Relaxed structures: NaAgC2

One point defect at a time was put into NaAgC2: Ag-on-Na antisite; Ag interstitial. The perfect cell has 32 atoms. Its lattice was held, and the atoms relaxed.

NaAgC2 (P4/mmm), relaxed in r2SCAN (VASP):
{"group": "P4/mmm", "cell": {"a": 3.712, "c": 5.306}, "sites": [["Ag", "1d", 0.5, 0.5, 0.5], ["C", "2h", 0.5, 0.5, 0.1169], ["Na", "1a", 0, 0, 0]]}

A neutral Ag-on-Na antisite in NaAgC2 (P4/mmm), 32-atom cell, relaxed in r2SCAN (VASP):
{"group": "I4/mmm", "cell": {"a": 10.498, "c": 10.613}, "sites": [["Ag", "2a", 0, 0, 0], ["Ag", "16n", 0, 0.2467, 0.2501], ["C", "16n", 0, 0.2452, 0.0586], ["C", "16n", 0, 0.25, 0.4415], ["Na", "2b", 0, 0, 0.5], ["Na", "4c", 0, 0.5, 0], ["Na", "8h", 0.2489, 0.2489, 0]]}

A neutral Ag-on-Na antisite in NaAgC2 (P4/mmm), 32-atom cell, relaxed in PBEsol (VASP):
{"group": "I4/mmm", "cell": {"a": 10.512, "c": 10.536}, "sites": [["Ag", "2a", 0, 0, 0], ["Ag", "16n", 0, 0.2447, 0.2501], ["C", "16n", 0, 0.2413, 0.0594], ["C", "16n", 0, 0.2501, 0.4408], ["Na", "2b", 0, 0, 0.5], ["Na", "4c", 0, 0.5, 0], ["Na", "8h", 0.2492, 0.2492, 0]]}

A neutral Ag interstitial in NaAgC2 (P4/mmm), 32-atom cell, spin-polarized, relaxed in r2SCAN (VASP):
{"group": "Imm2", "cell": {"a": 10.498, "b": 10.498, "c": 10.613}, "sites": [["Ag", "2b", 0, 0.5, 0.6745], ["Ag", "4c", 0.2426, 0, 0.757], ["Ag", "4c", 0.2474, 0, 0.2575], ["Ag", "4d", 0, 0.2427, 0.2569], ["Ag", "4d", 0, 0.2474, 0.7574], ["C", "4c", 0.2449, 0.5, 0.5657], ["C", "4c", 0.2457, 0, 0.4488], ["C", "4c", 0.2464, 0, 0.5659], ["C", "4c", 0.2486, 0.5, 0.4484], ["C", "4d", 0, 0.2457, 0.9487], ["C", "4d", 0, 0.2465, 0.0658], ["C", "4d", 0, 0.2514, 0.4483], ["C", "4d", 0, 0.255, 0.5655], ["Na", "2a", 0, 0, 0.0099], ["Na", "2a", 0, 0, 0.5089], ["Na", "2b", 0, 0.5, 0.0047], ["Na", "2b", 0, 0.5, 0.4081], ["Na", "8e", 0.2499, 0.2507, 0.0079]]}

A neutral Ag interstitial in NaAgC2 (P4/mmm), 32-atom cell, spin-polarized, relaxed in PBEsol (VASP):
{"group": "Imm2", "cell": {"a": 10.512, "b": 10.512, "c": 10.536}, "sites": [["Ag", "2b", 0, 0.5, 0.6559], ["Ag", "4c", 0.2391, 0, 0.7587], ["Ag", "4c", 0.2453, 0.5, 0.7591], ["Ag", "4d", 0, 0.2392, 0.2585], ["Ag", "4d", 0, 0.2546, 0.7589], ["C", "4c", 0.2377, 0.5, 0.5677], ["C", "4c", 0.2442, 0, 0.5684], ["C", "4c", 0.247, 0, 0.4497], ["C", "4c", 0.2476, 0.5, 0.4492], ["C", "4d", 0, 0.2442, 0.0681], ["C", "4d", 0, 0.247, 0.9495], ["C", "4d", 0, 0.2525, 0.4489], ["C", "4d", 0, 0.2623, 0.5674], ["Na", "2a", 0, 0, 0.0083], ["Na", "2a", 0, 0, 0.5084], ["Na", "2b", 0, 0.5, 0.0014], ["Na", "2b", 0, 0.5, 0.3895], ["Na", "8e", 0.2499, 0.2501, 0.5094]]}
